Relaxed structures from a DFT study of MoO2Cl2 adsorbed on Mo(110) precovered with 3.6 CH3 per nm²

They can include metastable forms and reference structures, such as a clean host or a free molecule. Learned potentials proposed many of the starting structures, and made any amorphous part.

A slab (C4Cl2H12Mo65O2), relaxed in rev-vdW-DF2 with the first 32 atoms held:
85
Lattice="10.9074 0 0 -3.6358 10.2836 0 0 0 22.5" pbc="T T F"
Mo 0 0 6
Mo 2.727 0 6
Mo 5.454 0 6
Mo 8.181 0 6
Mo -0.909 2.571 6
Mo 1.818 2.571 6
Mo 4.545 2.571 6
Mo 7.272 2.571 6
Mo -1.818 5.142 6
Mo 0.909 5.142 6
Mo 3.636 5.142 6
Mo 6.363 5.142 6
Mo -2.727 7.713 6
Mo 0 7.713 6
Mo 2.727 7.713 6
Mo 5.454 7.713 6
Mo 0.909 1.285 8.226
Mo 3.636 1.285 8.226
Mo 6.363 1.285 8.226
Mo 9.089 1.285 8.226
Mo 0 3.856 8.226
Mo 2.727 3.856 8.226
Mo 5.454 3.856 8.226
Mo 8.181 3.856 8.226
Mo -0.909 6.427 8.226
Mo 1.818 6.427 8.226
Mo 4.545 6.427 8.226
Mo 7.272 6.427 8.226
Mo -1.818 8.998 8.226
Mo 0.909 8.998 8.226
Mo 3.636 8.998 8.226
Mo 6.363 8.998 8.226
Mo 9.95 2.512 10.4
Mo 1.839 2.573 10.427
Mo 0.942 5.191 10.42
Mo -0.933 10.28 10.444
Mo 4.553 10.257 10.439
Mo 5.443 0.012 10.478
Mo 4.526 2.588 10.473
Mo 7.241 2.568 10.478
Mo 3.64 5.147 10.505
Mo 6.383 5.135 10.527
Mo 9.088 5.142 10.478
Mo -2.714 7.708 10.484
Mo 0.028 7.719 10.466
Mo 2.75 7.728 10.456
Mo 5.457 7.698 10.464
Mo 7.269 10.276 10.466
Mo 0.058 3.756 12.421
Mo 0.923 1.212 12.628
Mo 3.633 1.339 12.631
Mo 6.379 1.287 12.579
Mo 9.049 1.319 12.61
Mo 4.545 6.409 12.63
Mo -1.782 9.001 12.631
Mo 0.892 9.033 12.569
Mo 3.671 8.963 12.608
Mo 6.369 9.005 12.635
Mo 5.413 3.847 12.716
Mo 8.222 3.813 12.748
Mo 7.239 6.419 12.717
Mo -0.93 6.512 12.734
Mo 2.674 3.838 12.763
Mo 1.776 6.416 12.763
O 8.643 5.464 14.033
C 5.146 1.939 14.399
O 0.376 6.289 14.353
C 2.247 8.355 14.355
C -3.015 9.849 14.378
Mo -0.423 4.506 14.527
C 5.653 5.735 14.477
H 4.172 1.447 14.714
H 3.139 8.943 14.725
H 6.899 9.446 14.739
H 0.662 0.612 14.789
H 1.347 8.886 14.775
H 5.94 1.315 14.879
H 5.716 4.718 14.92
H 6.554 6.26 14.879
H 2.285 7.397 14.908
Cl 8.852 2.564 15
H 5.146 2.894 14.96
H 4.789 6.236 14.973
H -2.25 9.285 14.963
Cl 1.876 3.787 15.256

A slab (C4Cl2H12Mo65O2), relaxed in rev-vdW-DF2 with the first 32 atoms held:
85
Lattice="10.9074 0 0 -3.6358 10.2836 0 0 0 22.5" pbc="T T F"
Mo 0 0 6
Mo 2.727 0 6
Mo 5.454 0 6
Mo 8.181 0 6
Mo -0.909 2.571 6
Mo 1.818 2.571 6
Mo 4.545 2.571 6
Mo 7.272 2.571 6
Mo -1.818 5.142 6
Mo 0.909 5.142 6
Mo 3.636 5.142 6
Mo 6.363 5.142 6
Mo -2.727 7.713 6
Mo 0 7.713 6
Mo 2.727 7.713 6
Mo 5.454 7.713 6
Mo 0.909 1.285 8.226
Mo 3.636 1.285 8.226
Mo 6.363 1.285 8.226
Mo 9.089 1.285 8.226
Mo 0 3.856 8.226
Mo 2.727 3.856 8.226
Mo 5.454 3.856 8.226
Mo 8.181 3.856 8.226
Mo -0.909 6.427 8.226
Mo 1.818 6.427 8.226
Mo 4.545 6.427 8.226
Mo 7.272 6.427 8.226
Mo -1.818 8.998 8.226
Mo 0.909 8.998 8.226
Mo 3.636 8.998 8.226
Mo 6.363 8.998 8.226
Mo 9.958 2.538 10.432
Mo 1.808 2.585 10.414
Mo 7.269 2.569 10.45
Mo 0.023 7.702 10.436
Mo 2.719 0.003 10.453
Mo 10.892 0.005 10.462
Mo 4.544 2.58 10.465
Mo -1.797 5.126 10.479
Mo 6.397 5.133 10.489
Mo 0.927 5.178 10.456
Mo 3.63 5.15 10.5
Mo 2.743 7.716 10.466
Mo 5.44 7.708 10.452
Mo 8.178 7.704 10.482
Mo 1.826 10.282 10.463
Mo 4.543 10.277 10.452
Mo 0.075 3.754 12.542
Mo 0.924 1.22 12.641
Mo 6.324 1.234 12.599
Mo 3.59 1.282 12.59
Mo 9.03 1.315 12.622
Mo 4.577 6.433 12.629
Mo 7.242 6.459 12.64
Mo 3.669 8.925 12.618
Mo -1.808 9.019 12.613
Mo 6.399 9.018 12.638
Mo 0.885 9.056 12.594
Mo 2.792 3.842 12.685
Mo 5.4 3.822 12.669
Mo 8.115 3.832 12.739
Mo -0.892 6.554 12.7
Mo 1.775 6.463 12.775
O 8.564 5.561 13.987
C 4.796 0.43 14.346
O 0.335 6.371 14.364
C 3.463 7.362 14.429
C -3.008 9.861 14.389
C 4.226 3.969 14.621
Mo -0.593 4.62 14.608
H 5.773 0.834 14.74
H 3.516 8.457 14.723
H 6.9 9.453 14.732
H 1.106 9.662 14.745
H 0.643 0.636 14.78
H 4.003 0.979 14.908
Cl 8.654 2.622 14.939
H 3.157 3.708 14.869
H 2.54 6.987 14.926
H 4.312 6.913 14.986
H -2.262 9.32 15.013
H 4.81 3.164 15.108
H 4.419 4.898 15.173
Cl 0.829 3.787 16.262

A slab (C4Cl2H12Mo65O2), relaxed in rev-vdW-DF2 with the first 32 atoms held:
85
Lattice="10.9074 0 0 -3.6358 10.2836 0 0 0 22.5" pbc="T T F"
Mo 0 0 6
Mo 2.727 0 6
Mo 5.454 0 6
Mo 8.181 0 6
Mo -0.909 2.571 6
Mo 1.818 2.571 6
Mo 4.545 2.571 6
Mo 7.272 2.571 6
Mo -1.818 5.142 6
Mo 0.909 5.142 6
Mo 3.636 5.142 6
Mo 6.363 5.142 6
Mo -2.727 7.713 6
Mo 0 7.713 6
Mo 2.727 7.713 6
Mo 5.454 7.713 6
Mo 0.909 1.285 8.226
Mo 3.636 1.285 8.226
Mo 6.363 1.285 8.226
Mo 9.089 1.285 8.226
Mo 0 3.856 8.226
Mo 2.727 3.856 8.226
Mo 5.454 3.856 8.226
Mo 8.181 3.856 8.226
Mo -0.909 6.427 8.226
Mo 1.818 6.427 8.226
Mo 4.545 6.427 8.226
Mo 7.272 6.427 8.226
Mo -1.818 8.998 8.226
Mo 0.909 8.998 8.226
Mo 3.636 8.998 8.226
Mo 6.363 8.998 8.226
Mo 9.94 2.518 10.397
Mo 1.838 2.561 10.443
Mo 4.55 2.586 10.447
Mo 0.939 5.191 10.431
Mo 0.006 7.715 10.427
Mo -0.91 10.278 10.444
Mo 5.449 0.015 10.474
Mo 7.246 2.572 10.463
Mo 3.645 5.143 10.501
Mo 6.376 5.123 10.512
Mo 9.076 5.13 10.483
Mo 2.758 7.721 10.465
Mo 5.467 7.707 10.476
Mo 8.179 7.693 10.5
Mo 4.533 10.265 10.474
Mo 7.262 10.278 10.466
Mo 0.027 3.764 12.434
Mo 0.88 1.246 12.609
Mo 3.559 1.326 12.631
Mo 6.292 1.303 12.614
Mo 9.137 1.289 12.627
Mo 3.669 8.945 12.636
Mo 0.979 9.027 12.568
Mo -1.708 9.086 12.605
Mo 2.698 3.795 12.727
Mo 5.476 3.858 12.698
Mo 1.786 6.394 12.69
Mo 4.473 6.391 12.659
Mo -0.883 6.591 12.713
Mo 7.299 6.558 12.74
Mo 6.302 8.994 12.659
Mo 8.149 3.883 12.762
O 8.646 5.537 14.021
O 0.491 6.451 14.309
C 2.423 9.824 14.34
C 2.106 0.471 14.379
Mo -0.392 4.664 14.494
C 5.027 5.034 14.601
C 6.962 7.901 14.62
H 6.124 0.592 14.739
H 3.072 0.942 14.738
H 4.515 6.025 14.794
H 6.515 8.93 14.78
H 1.47 9.415 14.767
H -1.489 9.702 14.77
H 3.236 9.265 14.875
H 1.321 0.985 14.979
Cl 8.902 2.664 14.958
H 6.009 5.098 15.099
H 7.956 7.951 15.093
Cl 1.835 3.873 15.246
H 4.392 4.337 15.169
H 6.323 7.244 15.228

A slab (C4Cl2H12Mo65O2), relaxed in rev-vdW-DF2 with the first 32 atoms held:
85
Lattice="10.9074 0 0 -3.6358 10.2836 0 0 0 22.5" pbc="T T F"
Mo 0 0 6
Mo 2.727 0 6
Mo 5.454 0 6
Mo 8.181 0 6
Mo -0.909 2.571 6
Mo 1.818 2.571 6
Mo 4.545 2.571 6
Mo 7.272 2.571 6
Mo -1.818 5.142 6
Mo 0.909 5.142 6
Mo 3.636 5.142 6
Mo 6.363 5.142 6
Mo -2.727 7.713 6
Mo 0 7.713 6
Mo 2.727 7.713 6
Mo 5.454 7.713 6
Mo 0.909 1.285 8.226
Mo 3.636 1.285 8.226
Mo 6.363 1.285 8.226
Mo 9.089 1.285 8.226
Mo 0 3.856 8.226
Mo 2.727 3.856 8.226
Mo 5.454 3.856 8.226
Mo 8.181 3.856 8.226
Mo -0.909 6.427 8.226
Mo 1.818 6.427 8.226
Mo 4.545 6.427 8.226
Mo 7.272 6.427 8.226
Mo -1.818 8.998 8.226
Mo 0.909 8.998 8.226
Mo 3.636 8.998 8.226
Mo 6.363 8.998 8.226
Mo 2.705 0.002 10.444
Mo 9.946 2.514 10.401
Mo 1.832 2.575 10.43
Mo 0.94 5.191 10.42
Mo 4.552 10.259 10.431
Mo 5.443 0.008 10.479
Mo 4.521 2.591 10.47
Mo 7.247 2.565 10.461
Mo -1.816 5.147 10.487
Mo 6.378 5.145 10.508
Mo 3.625 5.152 10.482
Mo -2.711 7.704 10.489
Mo 0.031 7.72 10.471
Mo 2.756 7.715 10.47
Mo 5.458 7.7 10.47
Mo 7.264 10.277 10.472
Mo 0.041 3.763 12.425
Mo 0.934 1.226 12.624
Mo 3.629 1.326 12.63
Mo 6.374 1.28 12.577
Mo 9.037 1.333 12.61
Mo 5.379 3.801 12.628
Mo -1.78 9.007 12.631
Mo 0.893 9.043 12.584
Mo 3.659 8.989 12.601
Mo 6.36 9.029 12.624
Mo 8.167 3.854 12.744
Mo 4.608 6.403 12.674
Mo -0.934 6.523 12.741
Mo 2.654 3.863 12.764
Mo 1.786 6.416 12.767
Mo 7.195 6.42 12.751
O 8.63 5.476 14.04
C 2.259 8.338 14.349
C 5.168 2.094 14.356
O 0.38 6.271 14.35
C -2.995 9.884 14.378
Mo -0.456 4.501 14.528
H 4.186 1.688 14.739
H 5.203 3.152 14.748
C 5.911 6.616 14.668
H 3.156 8.921 14.716
H 0.726 0.64 14.799
H 4.803 6.411 14.808
H 1.367 8.867 14.786
H 6.914 9.526 14.75
H 5.944 1.552 14.943
H 2.306 7.375 14.895
H -2.235 9.29 14.942
Cl 8.821 2.556 14.979
H 6.068 7.574 15.187
Cl 1.841 3.757 15.251
H 6.395 5.815 15.252

A slab (C4Cl2H12Mo65O2), relaxed in rev-vdW-DF2 with the first 32 atoms held:
85
Lattice="10.9074 0 0 -3.6358 10.2836 0 0 0 22.5" pbc="T T F"
Mo 0 0 6
Mo 2.727 0 6
Mo 5.454 0 6
Mo 8.181 0 6
Mo -0.909 2.571 6
Mo 1.818 2.571 6
Mo 4.545 2.571 6
Mo 7.272 2.571 6
Mo -1.818 5.142 6
Mo 0.909 5.142 6
Mo 3.636 5.142 6
Mo 6.363 5.142 6
Mo -2.727 7.713 6
Mo 0 7.713 6
Mo 2.727 7.713 6
Mo 5.454 7.713 6
Mo 0.909 1.285 8.226
Mo 3.636 1.285 8.226
Mo 6.363 1.285 8.226
Mo 9.089 1.285 8.226
Mo 0 3.856 8.226
Mo 2.727 3.856 8.226
Mo 5.454 3.856 8.226
Mo 8.181 3.856 8.226
Mo -0.909 6.427 8.226
Mo 1.818 6.427 8.226
Mo 4.545 6.427 8.226
Mo 7.272 6.427 8.226
Mo -1.818 8.998 8.226
Mo 0.909 8.998 8.226
Mo 3.636 8.998 8.226
Mo 6.363 8.998 8.226
Mo 2.735 0.017 10.434
Mo 8.189 0.009 10.438
Mo 9.999 2.563 10.426
Mo 6.35 5.117 10.434
Mo -3.621 10.278 10.448
Mo 1.827 10.264 10.446
Mo 1.812 2.584 10.464
Mo 4.542 2.568 10.47
Mo 7.285 2.56 10.469
Mo -1.8 5.145 10.474
Mo 0.908 5.152 10.469
Mo 3.622 5.159 10.455
Mo -2.721 7.728 10.474
Mo -0.002 7.716 10.517
Mo 2.748 7.697 10.478
Mo 5.442 7.692 10.453
Mo 7.254 6.422 12.534
Mo 3.675 1.26 12.615
Mo 6.373 1.305 12.615
Mo 0.945 1.358 12.577
Mo 8.185 3.729 12.626
Mo 2.773 3.799 12.624
Mo -0.041 3.912 12.616
Mo 5.423 3.863 12.594
Mo 0.87 9.028 12.621
Mo 3.604 8.973 12.583
Mo 6.321 9.056 12.625
Mo 9.132 1.261 12.65
Mo 1.833 6.384 12.706
Mo -0.927 6.365 12.756
Mo 4.621 6.383 12.767
Mo -1.763 9.029 12.805
O 8.413 6.2 14.239
C 2.449 2.095 14.362
C 6.622 3.013 14.354
C 0.332 5.384 14.446
C 2.176 8.309 14.373
Mo 7.316 7.836 14.632
H 1.465 1.696 14.734
H 7.603 3.405 14.749
H 0.174 4.291 14.718
O -2.033 8.899 14.737
H 3.099 8.851 14.731
H 6.56 1.962 14.756
H 2.519 3.14 14.774
H 1.389 5.572 14.768
H 1.322 8.88 14.83
H 3.215 1.511 14.927
H 5.845 3.584 14.916
H 2.223 7.349 14.923
Cl 5.974 10.122 14.929
H -0.313 5.926 15.16
Cl 5.198 6.573 15.261
